Relaxed structures from a DFT study of the Rh2Si-terminated MnP-type RhSi(101) / 7 atomic planes of N-terminated rock-salt TiN(111) / Rh2Si-terminated MnP-type RhSi(101) junction

They can include metastable forms and reference structures, such as a clean host or a free molecule. Learned potentials proposed many of the starting structures, and made any amorphous part.

The stack (N56Rh94Si94Ti42), relaxed in r2SCAN under constraints:
286
Lattice="10.4354 0 0 2.9804 10.1425 0 0 0 46" pbc="T T F"
Rh 3.573 0.089 6.523
Rh 7.841 1.349 6.5
Rh 1.71 2.625 6.523
Rh 5.978 3.884 6.5
Rh 10.281 5.161 6.523
Rh 4.114 6.42 6.5
Rh 8.418 7.696 6.523
Rh 12.686 8.956 6.5
Si 1.188 0.274 6.742
Si 9.759 2.809 6.742
Si 7.896 5.345 6.742
Si 6.032 7.88 6.742
Si 4.099 2.462 7.233
Si 2.236 4.998 7.233
Si 10.807 7.534 7.233
Si 8.944 10.069 7.233
Si 6.537 2.342 8.266
Si 4.674 4.878 8.266
Si 2.81 7.414 8.266
Si 11.382 9.949 8.266
Si 0.878 1.996 8.757
Si 9.449 4.531 8.757
Si 7.586 7.067 8.757
Si 5.722 9.602 8.757
Rh 4.659 0.92 9
Rh 8.927 2.18 8.977
Rh 2.795 3.456 9
Rh 7.063 4.715 8.977
Rh 11.367 5.992 9
Rh 5.2 7.251 8.977
Rh 9.503 8.527 9
Rh 3.336 9.786 8.977
Rh 2.169 1.013 10.664
Rh 6.472 2.289 10.686
Rh 10.74 3.549 10.664
Rh 4.609 4.825 10.686
Rh 8.877 6.084 10.664
Rh 2.745 7.361 10.686
Rh 7.013 8.62 10.664
Rh 11.316 9.896 10.686
Si 4.087 2.473 10.906
Si 2.223 5.009 10.906
Si 10.794 7.545 10.906
Si 8.931 10.08 10.906
Si 8.862 2.127 11.397
Si 6.998 4.662 11.397
Si 5.135 7.198 11.397
Si 3.271 9.734 11.397
Si 0.86 1.99 12.389
Si 9.41 4.537 12.409
Si 7.604 7.085 12.405
Si 5.743 9.647 12.415
Si 12.367 6.748 12.95
Si 5.616 1.675 12.983
Si 3.824 4.231 12.995
Si 10.47 9.215 13.035
Rh 3.253 1.92 13.136
Rh 1.396 4.362 13.109
Rh 3.838 8.226 13.138
Rh 8.103 9.443 13.123
Rh 9.408 0.458 13.15
Rh 7.428 3.226 13.201
Rh 5.737 5.646 13.165
Rh 10.014 6.857 13.151
Rh 0.772 1.864 14.742
Si 8.896 2.128 14.683
Rh 3.296 5.844 14.729
Rh 6.844 0.735 14.819
Rh 9.325 4.594 14.841
Rh 7.576 7.014 14.781
Si 5.238 7.306 14.848
Rh 5.792 9.624 14.826
Si 3.24 9.674 14.944
Rh 11.796 8.179 14.952
Rh 4.919 3.409 15.082
Si 6.891 4.722 15.241
Si 11.674 4.504 15.4
Si 3.017 2.064 15.485
Si 8.189 9.323 15.506
Si 9.999 6.774 15.628
Rh 7.859 2.816 16.531
Rh 4.236 0.84 16.926
Rh 1.179 0.084 16.999
Rh 1.882 5.974 17.032
Rh 4.438 7.135 17.033
Rh 1.478 2.95 17.12
Si 4.038 4.746 17.055
Si 9.798 4.158 17.216
Si 6.732 6.292 17.169
Rh 8.614 7.756 17.21
Si 12.788 8.508 17.163
Si 9.815 1.637 17.306
Si 6.266 8.837 17.33
Si 6.439 1.411 17.709
N 6.793 2.812 18.835
N 4.258 4.375 18.803
N 12.235 8.756 18.831
N 6.714 0.136 18.889
N 9.494 4.434 18.895
N 6.899 5.814 18.858
N 4.196 1.467 18.953
N 9.392 1.509 19.001
N 12.093 5.875 19.034
N 9.567 7.335 18.996
N 6.935 8.743 18.961
N 1.484 0.009 19.06
N 1.582 2.956 19.087
N 4.367 7.329 19.077
Ti 2.46 1.444 19.892
Ti 5.069 2.915 19.943
Ti 7.714 4.34 19.897
Ti 2.527 4.376 19.919
Ti 10.524 8.752 19.858
Ti 4.984 0.029 20.045
Ti 10.243 0.022 19.963
Ti 5.177 5.825 19.962
Ti 10.414 5.855 19.992
Ti 2.642 7.239 19.966
Ti 7.88 7.276 19.986
Ti 7.689 1.493 20.136
Ti 10.322 2.934 20.086
Ti 5.267 8.701 20.151
N 6.004 4.367 21.215
N 8.649 5.815 21.249
N 3.243 0.045 21.316
N 8.452 0.009 21.282
N 0.682 1.478 21.306
N 5.884 1.481 21.28
N 3.348 2.942 21.267
N 8.561 2.954 21.271
N 11.218 4.41 21.303
N 3.441 5.829 21.274
N 6.111 7.262 21.299
N 11.313 7.308 21.28
N 3.526 8.724 21.32
N 8.757 8.728 21.278
Ti 1.487 0.049 22.54
Ti 6.679 0.009 22.514
Ti 4.156 1.479 22.509
Ti 9.374 1.479 22.509
Ti 1.633 2.948 22.504
Ti 6.825 2.908 22.478
Ti 4.288 4.402 22.461
Ti 9.459 4.367 22.516
Ti 1.71 5.808 22.517
Ti 6.917 5.817 22.455
Ti 9.583 7.292 22.501
Ti 12.268 8.733 22.502
Ti 4.376 7.282 22.562
Ti 7.004 8.698 22.557
N 10.186 0.003 23.747
N 2.428 1.476 23.738
N 7.629 1.479 23.712
N 5.069 2.912 23.701
N 10.295 2.948 23.736
N 2.535 4.372 23.74
N 7.767 4.376 23.697
N 5.181 5.838 23.718
N 10.415 5.791 23.738
N 7.851 7.271 23.744
N 10.509 8.69 23.716
N 4.963 0.015 23.752
N 2.643 7.284 23.769
N 5.289 8.733 23.802
Ti 8.424 0.023 24.932
Ti 0.622 1.465 24.882
Ti 6.026 4.398 24.867
Ti 3.327 2.929 24.972
Ti 3.413 5.824 25.032
Ti 11.314 7.245 25.027
Ti 3.242 0.042 25.075
Ti 5.851 1.514 25.127
Ti 8.504 2.935 25.055
Ti 8.649 5.86 25.052
Ti 6.114 7.274 25.055
Ti 8.765 8.724 25.099
Ti 3.578 8.759 25.12
Ti 11.204 4.348 25.159
N 6.729 0.001 25.932
N 6.925 5.771 25.941
N 9.355 1.448 26.017
N 6.827 2.948 25.958
N 1.726 5.764 26.022
N 9.635 7.224 25.984
N 4.115 1.491 26.066
N 1.598 2.822 26.127
N 4.357 4.357 26.056
N 12.234 8.665 26.123
N 1.519 0.145 26.183
N 9.492 4.344 26.187
N 4.394 7.286 26.16
N 7.032 8.724 26.215
Si 1.875 1.547 27.307
Si 8.934 1.322 27.712
Si 5.027 4.262 27.686
Rh 2.678 5.346 27.809
Si 4.562 6.809 27.849
Si 11.933 8.944 27.802
Rh 6.837 0.009 27.898
Si 8.94 4.594 27.855
Rh 7.135 2.875 28.019
Rh 6.852 5.964 27.985
Rh 9.409 7.127 27.985
Si 7.251 8.351 27.962
Rh 4.076 2.118 28.094
Rh 0.455 0.142 28.486
Si 11.73 6.329 29.391
Si 5.299 0.894 29.533
Si 3.107 3.781 29.512
Si 10.055 8.595 29.616
Si 4.403 8.381 29.778
Rh 6.377 9.692 29.934
Si 8.054 3.428 30.073
Rh 9.933 4.923 30.065
Rh 1.472 2.224 30.198
Rh 5.504 3.477 30.193
Si 6.055 5.795 30.172
Rh 3.717 6.091 30.236
Rh 12.404 8.51 30.177
Si 9.856 0.833 30.334
Rh 7.545 1.095 30.276
Rh 7.998 7.257 30.289
Rh 3.867 9.877 31.817
Rh 5.062 1.038 31.881
Rh 9.342 2.503 31.867
Rh 3.192 3.66 31.894
Rh 7.457 4.875 31.879
Rh 11.715 6.245 31.867
Rh 5.557 7.457 31.852
Rh 9.899 8.74 31.908
Si 2.699 1.285 32.035
Si 11.26 3.888 31.981
Si 7.471 8.871 32.022
Si 9.362 6.354 32.068
Si 7.455 0.97 32.628
Si 5.552 3.456 32.603
Si 3.691 6.018 32.613
Si 12.32 8.566 32.609
Si 9.888 0.833 33.62
Si 8.024 3.369 33.62
Si 6.16 5.905 33.62
Si 4.297 8.44 33.62
Si 4.228 0.487 34.111
Si 2.364 3.022 34.111
Si 10.936 5.558 34.111
Si 9.072 8.093 34.111
Rh 1.842 0.671 34.331
Rh 10.414 3.206 34.331
Rh 8.55 5.742 34.331
Rh 6.686 8.277 34.331
Rh 6.146 1.947 34.353
Rh 4.282 4.483 34.353
Rh 2.418 7.018 34.353
Rh 10.99 9.554 34.353
Rh 9.823 0.78 36.04
Rh 3.655 2.04 36.017
Rh 7.959 3.316 36.04
Rh 1.792 4.575 36.017
Rh 6.095 5.852 36.04
Rh 10.363 7.111 36.017
Rh 4.231 8.387 36.04
Rh 8.499 9.646 36.017
Si 7.437 0.964 36.26
Si 5.573 3.5 36.26
Si 3.709 6.036 36.26
Si 12.281 8.571 36.26
Si 1.777 0.618 36.751
Si 10.349 3.153 36.751
Si 8.485 5.689 36.751
Si 6.621 8.225 36.751
Si 4.215 0.498 37.784
Si 2.351 3.033 37.784
Si 10.923 5.569 37.784
Si 9.059 8.105 37.784
Si 8.99 0.151 38.275
Si 7.127 2.686 38.275
Si 5.263 5.222 38.275
Si 3.399 7.758 38.275
Rh 6.605 0.335 38.494
Rh 0.473 1.611 38.517
Rh 4.741 2.87 38.494
Rh 9.045 4.147 38.517
Rh 2.877 5.406 38.494
Rh 7.181 6.683 38.517
Rh 11.449 7.942 38.494
Rh 5.317 9.218 38.517

The stack (N56Rh94Si94Ti42), relaxed in r2SCAN under constraints:
286
Lattice="10.4354 0 0 2.9804 10.1425 0 0 0 46" pbc="T T F"
Rh 9.858 0.877 6.5
Rh 3.726 2.154 6.523
Rh 7.994 3.413 6.5
Rh 1.862 4.689 6.523
Rh 6.13 5.949 6.5
Rh 10.434 7.225 6.523
Rh 4.267 8.484 6.5
Rh 8.57 9.761 6.523
Si 1.34 2.338 6.742
Si 9.912 4.873 6.742
Si 8.048 7.409 6.742
Si 6.184 9.945 6.742
Si 6.116 1.991 7.233
Si 4.252 4.527 7.233
Si 2.388 7.062 7.233
Si 10.96 9.598 7.233
Si 8.554 1.871 8.266
Si 6.69 4.407 8.266
Si 4.826 6.942 8.266
Si 2.963 9.478 8.266
Si 2.894 1.524 8.757
Si 11.466 4.06 8.757
Si 9.602 6.595 8.757
Si 7.738 9.131 8.757
Rh 6.675 0.449 9
Rh 0.508 1.708 8.977
Rh 4.812 2.985 9
Rh 9.08 4.244 8.977
Rh 2.948 5.52 9
Rh 7.216 6.779 8.977
Rh 11.52 8.056 9
Rh 5.352 9.315 8.977
Rh 4.185 0.542 10.664
Rh 8.489 1.818 10.686
Rh 2.321 3.077 10.664
Rh 6.625 4.354 10.686
Rh 10.893 5.613 10.664
Rh 4.761 6.889 10.686
Rh 9.029 8.148 10.664
Rh 2.897 9.425 10.686
Si 6.103 2.002 10.906
Si 4.239 4.538 10.906
Si 2.375 7.073 10.906
Si 10.947 9.609 10.906
Si 10.878 1.655 11.397
Si 9.015 4.191 11.397
Si 7.151 6.727 11.397
Si 5.287 9.262 11.397
Si 2.864 1.549 12.414
Si 11.422 4.068 12.415
Si 9.589 6.585 12.439
Si 7.774 9.138 12.456
Si 3.936 6.334 12.942
Si 7.629 1.17 12.961
Si 5.786 3.718 12.967
Si 12.548 8.805 12.993
Rh 5.217 1.326 13.111
Rh 3.389 3.984 13.059
Rh 11.976 6.443 13.131
Rh 0.987 0.168 13.187
Rh 9.571 2.618 13.155
Rh 7.717 5.147 13.167
Rh 5.878 7.768 13.155
Rh 10.168 8.918 13.152
Rh 7.025 2.683 14.741
Rh 2.667 1.733 14.786
Rh 5.261 5.349 14.757
Rh 3.458 7.881 14.793
Rh 8.903 0.296 14.876
Rh 11.354 4.121 14.877
Rh 9.606 6.429 14.947
Si 7.233 6.732 14.902
Si 5.398 9.345 14.888
Si 8.974 4.105 14.973
Rh 8.002 8.911 14.974
Si 10.713 1.734 15.207
Si 3.347 4.143 15.324
Si 4.891 1.297 15.4
Si 12.068 6.384 15.537
Si 10.387 8.622 15.535
Rh 6.243 10.093 16.923
Rh 8.333 3.328 17.015
Rh 3.599 5.886 16.955
Rh 6.303 6.723 16.986
Rh 12.153 8.188 17.021
Rh 6.274 1.646 17.134
Rh 3.61 2.796 17.115
Si 8.512 5.685 17.144
Si 4.271 8.409 17.11
Si 8.263 0.335 17.164
Si 1.544 1.559 17.242
Si 1.715 4.352 17.227
Si 6.173 4.36 17.208
Si 8.647 9.499 17.246
N 11.507 4.464 18.831
N 8.934 5.943 18.828
N 3.853 8.791 18.819
N 8.997 8.865 18.84
N 8.7 0.195 18.858
N 0.956 1.578 18.885
N 11.583 7.43 18.896
N 3.479 0.104 19.02
N 8.83 3.049 18.98
N 6.202 4.433 18.987
N 3.712 5.896 19.02
N 6.391 7.354 18.984
N 6.151 1.599 19.122
N 3.62 3.042 19.105
Ti 9.801 4.446 19.893
Ti 2.014 5.952 19.892
Ti 4.668 7.305 19.925
Ti 9.893 7.374 19.855
Ti 12.542 8.801 19.896
Ti 1.79 0.085 19.972
Ti 4.424 1.519 19.963
Ti 9.686 1.572 19.957
Ti 1.932 3.005 20.029
Ti 7.156 2.988 19.987
Ti 7.192 5.902 19.978
Ti 7.278 8.763 19.951
Ti 6.985 0.133 20.066
Ti 4.547 4.446 20.066
N 10.465 0.114 21.226
N 10.566 3.015 21.243
N 10.667 5.914 21.188
N 2.906 7.378 21.225
N 8.142 7.363 21.248
N 10.778 8.812 21.233
N 5.243 0.111 21.308
N 2.686 1.55 21.295
N 7.919 1.573 21.286
N 2.769 4.468 21.285
N 8.018 4.472 21.286
N 5.473 5.907 21.285
N 5.56 8.799 21.279
N 5.348 3.018 21.363
Ti 11.574 7.352 22.423
Ti 3.537 0.119 22.525
Ti 8.737 0.118 22.468
Ti 0.948 1.557 22.494
Ti 3.606 2.986 22.526
Ti 8.821 2.999 22.509
Ti 11.458 4.452 22.466
Ti 3.721 5.913 22.465
Ti 8.951 5.905 22.47
Ti 6.395 7.348 22.507
Ti 3.821 8.823 22.466
Ti 9.031 8.793 22.488
Ti 6.183 1.586 22.567
Ti 6.282 4.476 22.555
N 1.97 5.904 23.639
N 1.777 0.101 23.717
N 6.979 0.11 23.721
N 9.651 1.556 23.715
N 1.871 2.989 23.709
N 4.558 4.445 23.718
N 9.746 4.446 23.719
N 7.213 5.901 23.747
N 9.848 7.343 23.683
N 4.666 7.367 23.694
N 12.54 8.816 23.658
N 4.428 1.564 23.797
N 7.101 3.011 23.793
N 7.327 8.821 23.753
Ti 2.765 4.486 24.908
Ti 2.878 7.356 24.91
Ti 10.81 8.818 24.911
Ti 10.604 3.032 25.044
Ti 8.026 4.46 25.021
Ti 10.721 5.914 24.963
Ti 8.106 7.349 25.025
Ti 5.557 8.796 25.021
Ti 5.232 0.13 25.114
Ti 10.428 0.151 25.073
Ti 2.659 1.588 25.057
Ti 7.857 1.561 25.124
Ti 5.325 3.001 25.096
Ti 5.439 5.955 25.061
N 3.704 5.883 25.873
N 11.634 7.349 25.88
N 8.723 0.063 25.974
N 0.987 1.516 26.024
N 11.513 4.433 25.958
N 6.435 7.356 26.001
N 3.792 8.745 26.007
N 6.152 1.531 26.076
N 8.985 5.893 26.108
N 9.093 8.77 26.133
N 3.525 0.12 26.162
N 3.562 3.047 26.154
N 8.868 2.982 26.163
N 6.323 4.49 26.151
Si 3.178 3.703 27.733
Si 9.57 5.863 27.746
Si 9.733 8.642 27.733
Si 5.863 4.605 27.835
Si 3.743 8.688 27.784
Si 6.063 10.046 27.846
Rh 6.682 2.302 27.947
Si 9.248 2.597 27.875
Rh 3.921 5.94 27.855
Rh 11.654 7.079 27.873
Rh 5.914 7.706 27.945
Rh 8.618 0.07 28.036
Rh 0.866 0.914 28.03
Rh 11.22 4.191 28.068
Si 6.654 0.526 29.444
Si 4.96 2.767 29.475
Si 2.47 5.614 29.556
Si 11.355 8.441 29.649
Si 8.285 6.032 29.788
Rh 4.181 0.591 30.048
Rh 2.59 3.079 30.006
Si 6.539 8.419 30.017
Si 1.81 0.902 30.11
Si 10.396 3.496 30.107
Rh 6.475 4.579 30.108
Rh 8.918 8.413 30.102
Rh 8.454 2.053 30.199
Rh 10.678 6.023 30.199
Rh 4.607 7.001 30.234
Rh 13.247 9.669 30.242
Rh 10.888 1.937 31.836
Rh 4.747 3.085 31.839
Rh 8.981 4.478 31.801
Rh 7.136 6.92 31.827
Rh 5.279 9.445 31.823
Rh 6.55 0.601 31.854
Rh 2.79 5.632 31.859
Rh 11.377 8.29 31.921
Si 8.945 0.498 32.044
Si 7.128 2.963 32.008
Si 5.194 5.476 32.018
Si 3.342 8.021 32.012
Si 2.354 3.304 32.529
Si 4.166 0.747 32.553
Si 10.866 5.856 32.57
Si 8.983 8.374 32.568
Si 1.73 0.89 33.589
Si 10.302 3.425 33.589
Si 8.438 5.961 33.589
Si 6.575 8.497 33.589
Si 7.39 1.237 34.08
Si 5.527 3.772 34.08
Si 3.663 6.308 34.08
Si 12.234 8.843 34.08
Rh 9.776 1.052 34.3
Rh 3.609 2.312 34.322
Rh 7.912 3.588 34.3
Rh 1.745 4.847 34.322
Rh 6.049 6.124 34.3
Rh 10.317 7.383 34.322
Rh 4.185 8.659 34.3
Rh 8.453 9.919 34.322
Rh 1.796 0.943 36.009
Rh 6.099 2.219 35.986
Rh 10.367 3.478 36.009
Rh 4.235 4.755 35.986
Rh 8.503 6.014 36.009
Rh 2.372 7.29 35.986
Rh 6.64 8.55 36.009
Rh 10.943 9.826 35.986
Si 4.181 0.759 36.229
Si 2.318 3.294 36.229
Si 10.889 5.83 36.229
Si 9.026 8.365 36.229
Si 9.841 1.105 36.72
Si 7.978 3.641 36.72
Si 6.114 6.177 36.72
Si 4.25 8.712 36.72
Si 7.403 1.225 37.753
Si 5.539 3.761 37.753
Si 3.676 6.297 37.753
Si 12.247 8.832 37.753
Si 2.628 1.572 38.244
Si 11.199 4.108 38.244
Si 9.336 6.643 38.244
Si 7.472 9.179 38.244
Rh 0.71 0.112 38.486
Rh 5.014 1.388 38.463
Rh 9.282 2.647 38.486
Rh 3.15 3.924 38.463
Rh 7.418 5.183 38.486
Rh 11.721 6.459 38.463
Rh 5.554 7.719 38.486
Rh 9.858 8.995 38.463

The stack (N56Rh94Si94Ti42), relaxed in r2SCAN under constraints:
286
Lattice="10.4354 0 0 2.9804 10.1425 0 0 0 46" pbc="T T F"
Rh 3.573 0.089 6.523
Rh 7.841 1.349 6.5
Rh 1.71 2.625 6.523
Rh 5.978 3.884 6.5
Rh 10.281 5.161 6.523
Rh 4.114 6.42 6.5
Rh 8.418 7.696 6.523
Rh 12.686 8.956 6.5
Si 1.188 0.274 6.742
Si 9.759 2.809 6.742
Si 7.896 5.345 6.742
Si 6.032 7.88 6.742
Si 4.099 2.462 7.233
Si 2.236 4.998 7.233
Si 10.807 7.534 7.233
Si 8.944 10.069 7.233
Si 6.537 2.342 8.266
Si 4.674 4.878 8.266
Si 2.81 7.414 8.266
Si 11.382 9.949 8.266
Si 0.878 1.996 8.757
Si 9.449 4.531 8.757
Si 7.586 7.067 8.757
Si 5.722 9.602 8.757
Rh 4.659 0.92 9
Rh 8.927 2.18 8.977
Rh 2.795 3.456 9
Rh 7.063 4.715 8.977
Rh 11.367 5.992 9
Rh 5.2 7.251 8.977
Rh 9.503 8.527 9
Rh 3.336 9.786 8.977
Rh 2.169 1.013 10.664
Rh 6.472 2.289 10.686
Rh 10.74 3.549 10.664
Rh 4.609 4.825 10.686
Rh 8.877 6.084 10.664
Rh 2.745 7.361 10.686
Rh 7.013 8.62 10.664
Rh 11.316 9.896 10.686
Si 4.087 2.473 10.906
Si 2.223 5.009 10.906
Si 10.794 7.545 10.906
Si 8.931 10.08 10.906
Si 8.862 2.127 11.397
Si 6.998 4.662 11.397
Si 5.135 7.198 11.397
Si 3.271 9.734 11.397
Si 0.858 1.992 12.391
Si 9.409 4.533 12.409
Si 7.602 7.08 12.407
Si 5.743 9.646 12.415
Si 5.61 1.667 12.982
Si 3.82 4.231 12.995
Si 12.369 6.75 12.951
Si 10.471 9.212 13.039
Rh 3.248 1.922 13.139
Rh 1.395 4.369 13.108
Rh 3.838 8.23 13.14
Rh 8.103 9.429 13.128
Rh 9.404 0.46 13.153
Rh 7.428 3.214 13.196
Rh 5.739 5.639 13.164
Rh 10.015 6.853 13.154
Rh 0.755 1.886 14.744
Si 8.874 2.111 14.701
Rh 3.299 5.844 14.729
Rh 6.831 0.733 14.825
Rh 9.337 4.566 14.841
Rh 7.585 6.976 14.789
Si 5.249 7.305 14.843
Rh 5.784 9.631 14.824
Si 3.242 9.683 14.946
Rh 11.8 8.182 14.955
Rh 4.913 3.407 15.085
Si 6.898 4.699 15.223
Si 11.684 4.5 15.405
Si 3.006 2.062 15.489
Si 8.181 9.307 15.506
Si 10.021 6.748 15.633
Rh 7.853 2.817 16.554
Rh 4.237 0.835 16.922
Rh 1.185 0.085 17.002
Rh 1.876 5.986 17.029
Rh 4.445 7.139 17.03
Rh 1.473 2.947 17.131
Si 4.046 4.75 17.059
Si 9.796 4.155 17.228
Si 6.733 6.292 17.171
Rh 8.627 7.742 17.201
Si 12.791 8.522 17.169
Si 9.811 1.629 17.323
Si 6.272 8.837 17.332
Si 6.427 1.413 17.727
N 6.793 2.814 18.846
N 4.259 4.37 18.805
N 12.241 8.764 18.84
N 6.716 0.138 18.898
N 4.204 1.47 18.949
N 9.492 4.427 18.911
N 6.897 5.802 18.858
N 9.398 1.509 19.022
N 12.099 5.864 19.027
N 9.572 7.326 18.99
N 6.94 8.738 18.965
N 1.472 0.012 19.071
N 1.584 2.951 19.099
N 4.379 7.321 19.073
Ti 2.463 1.433 19.908
Ti 5.059 2.911 19.947
Ti 7.715 4.333 19.918
Ti 2.534 4.382 19.941
Ti 2.645 7.248 19.938
Ti 10.515 8.759 19.867
Ti 10.233 0.028 20.022
Ti 5.167 5.815 19.987
Ti 10.428 5.859 19.994
Ti 7.884 7.255 19.961
Ti 4.968 0.023 20.055
Ti 10.345 2.936 20.07
Ti 5.267 8.7 20.136
Ti 7.681 1.494 20.154
N 6.019 4.359 21.237
N 8.639 5.806 21.249
N 8.468 0.013 21.287
N 3.242 0.056 21.312
N 0.678 1.474 21.334
N 5.896 1.49 21.291
N 3.349 2.933 21.28
N 8.561 2.944 21.302
N 11.204 4.391 21.312
N 3.442 5.82 21.266
N 6.121 7.251 21.301
N 11.32 7.302 21.272
N 3.538 8.723 21.331
N 8.775 8.723 21.259
Ti 6.734 0.024 22.488
Ti 4.195 1.481 22.525
Ti 1.645 2.933 22.521
Ti 6.797 2.918 22.536
Ti 4.3 4.374 22.485
Ti 9.437 4.368 22.532
Ti 1.731 5.814 22.478
Ti 6.912 5.814 22.503
Ti 4.364 7.259 22.533
Ti 9.556 7.262 22.486
Ti 7.037 8.717 22.514
Ti 12.251 8.718 22.517
Ti 1.533 0.025 22.563
Ti 9.37 1.485 22.559
N 4.972 0.041 23.727
N 10.323 2.907 23.739
N 2.529 4.353 23.733
N 5.192 5.798 23.722
N 10.41 5.822 23.716
N 7.852 7.226 23.726
N 2.626 7.282 23.744
N 10.538 8.713 23.704
N 2.451 1.486 23.785
N 7.649 1.473 23.76
N 5.073 2.925 23.781
N 7.739 4.366 23.767
N 5.297 8.724 23.764
N 13.191 10.137 23.764
Ti 3.397 5.802 24.881
Ti 6.11 7.285 24.912
Ti 8.805 8.738 24.879
Ti 5.928 1.469 25.036
Ti 6.018 4.343 25.021
Ti 11.161 4.37 24.979
Ti 11.284 7.271 25.018
Ti 3.212 0.037 25.088
Ti 8.449 0.042 25.094
Ti 0.664 1.436 25.058
Ti 8.552 2.911 25.094
Ti 3.378 2.955 25.099
Ti 8.571 5.867 25.192
Ti 3.57 8.672 25.164
N 9.427 1.431 26.01
N 9.485 4.353 25.952
N 1.708 5.797 26.015
N 9.609 7.275 25.976
N 9.697 10.112 25.961
N 1.612 2.869 26.119
N 4.399 7.158 26.1
N 7.137 8.686 26.051
N 4.509 10.105 26.052
N 4.208 1.496 26.184
N 6.834 2.915 26.216
N 4.297 4.46 26.161
N 6.736 5.822 26.189
N 12.277 8.68 26.189
Si 4.978 5.847 27.108
Si 11.784 5.707 27.726
Si 7.853 8.591 27.654
Si 1.403 3.208 27.797
Si 4.382 0.975 27.859
Rh 9.705 4.363 27.912
Si 11.762 8.937 27.869
Rh 5.46 9.724 27.864
Rh 6.66 0.149 28.017
Rh 9.227 1.313 28.005
Si 7.061 2.541 27.962
Rh 9.964 7.239 28.046
Rh 6.973 6.512 28.24
Rh 3.417 4.507 28.371
Si 1.13 0.634 29.418
Si 9.907 2.793 29.619
Si 8.245 5.25 29.584
Si 6.029 8.228 29.562
Si 4.258 2.751 29.865
Rh 6.298 3.923 29.908
Si 10.923 7.785 30.105
Rh 12.784 9.306 30.083
Si 5.864 0.02 30.225
Rh 3.546 0.524 30.212
Rh 1.815 2.877 30.182
Si 2.397 5.299 30.225
Rh 4.389 6.641 30.234
Rh 7.849 1.481 30.318
Rh 10.499 5.404 30.28
Rh 8.439 7.804 30.264
Rh 1.166 0.513 31.882
Rh 5.428 1.75 31.868
Rh 9.788 2.968 31.926
Rh 3.735 4.194 31.868
Rh 7.954 5.403 31.905
Rh 12.244 6.861 31.886
Rh 6.073 8.135 31.909
Rh 10.328 9.258 31.905
Si 7.371 3.112 32.044
Si 3.692 8.292 31.992
Si 9.244 0.6 32.088
Si 5.593 5.722 32.069
Si 3.586 0.306 32.626
Si 1.772 2.837 32.629
Si 10.34 5.367 32.642
Si 8.422 7.86 32.638
Si 6.051 0.167 33.643
Si 4.187 2.702 33.643
Si 2.323 5.238 33.643
Si 10.895 7.774 33.643
Si 8.963 2.356 34.134
Si 7.099 4.891 34.134
Si 5.235 7.427 34.134
Si 3.371 9.963 34.134
Rh 8.441 0.004 34.353
Rh 2.309 1.281 34.376
Rh 6.577 2.54 34.353
Rh 10.88 3.816 34.376
Rh 4.713 5.075 34.353
Rh 9.017 6.352 34.376
Rh 2.849 7.611 34.353
Rh 7.153 8.887 34.376
Rh 10.254 1.373 36.04
Rh 8.39 3.909 36.04
Rh 6.526 6.444 36.04
Rh 4.662 8.98 36.04
Rh 5.986 0.114 36.063
Rh 4.122 2.65 36.063
Rh 2.258 5.185 36.063
Rh 10.83 7.721 36.063
Si 3.6 0.298 36.283
Si 1.736 2.834 36.283
Si 10.308 5.369 36.283
Si 8.444 7.905 36.283
Si 6.512 2.487 36.773
Si 4.648 5.022 36.773
Si 2.784 7.558 36.773
Si 11.356 10.094 36.773
Si 8.95 2.367 37.807
Si 7.086 4.902 37.807
Si 5.222 7.438 37.807
Si 3.358 9.974 37.807
Si 3.29 2.02 38.297
Si 1.426 4.556 38.297
Si 9.998 7.091 38.297
Si 8.134 9.627 38.297
Rh 7.071 0.945 38.54
Rh 0.904 2.204 38.517
Rh 5.208 3.48 38.54
Rh 9.476 4.74 38.517
Rh 3.344 6.016 38.54
Rh 7.612 7.275 38.517
Rh 11.916 8.552 38.54
Rh 5.748 9.811 38.517
